Relaxed crystal structures

Ag2IrF6 (C2/m), relaxed in r2SCAN:
{"group": "C2/m", "cell": {"a": 5.83, "b": 9.37, "c": 4.873, "beta": 94.4}, "sites": [["Ag", "4g", 0, 0.3484, 0], ["Ir", "2c", 0, 0, 0.5], ["F", "4i", 0.2748, 0, 0.3023], ["F", "8j", 0.1413, 0.1484, 0.742]]}

Ag2PtF6 (P-31m), relaxed in r2SCAN:
{"group": "P-31m", "cell": {"a": 5.532, "c": 4.999}, "sites": [["Ag", "2c", "1/3", "2/3", 0], ["Pt", "1b", 0, 0, 0.5], ["F", "6k", 0.2892, 0, 0.2741]]}

NaMn2Cl6 (C2/m), relaxed in r2SCAN:
{"group": "C2/m", "cell": {"a": 6.534, "b": 10.652, "c": 6.122, "beta": 92.91}, "sites": [["Na", "2a", 0, 0, 0], ["Mn", "4h", 0, 0.3266, 0.5], ["Cl", "4i", 0.3663, 0, 0.2787], ["Cl", "8j", 0.1758, 0.1808, 0.729]]}

KV2I6 (P-31m), relaxed in r2SCAN:
{"group": "P-31m", "cell": {"a": 7.292, "c": 7.739}, "sites": [["K", "1a", 0, 0, 0], ["V", "2d", "1/3", "2/3", 0.5], ["I", "6k", 0.3699, 0, 0.2928]]}

Li2ZrCl6 (P-31m), relaxed in r2SCAN:
{"group": "P-31m", "cell": {"a": 6.286, "c": 5.747}, "sites": [["Li", "2c", "1/3", "2/3", 0], ["Zr", "1b", 0, 0, 0.5], ["Cl", "6k", 0.324, 0, 0.2533]]}
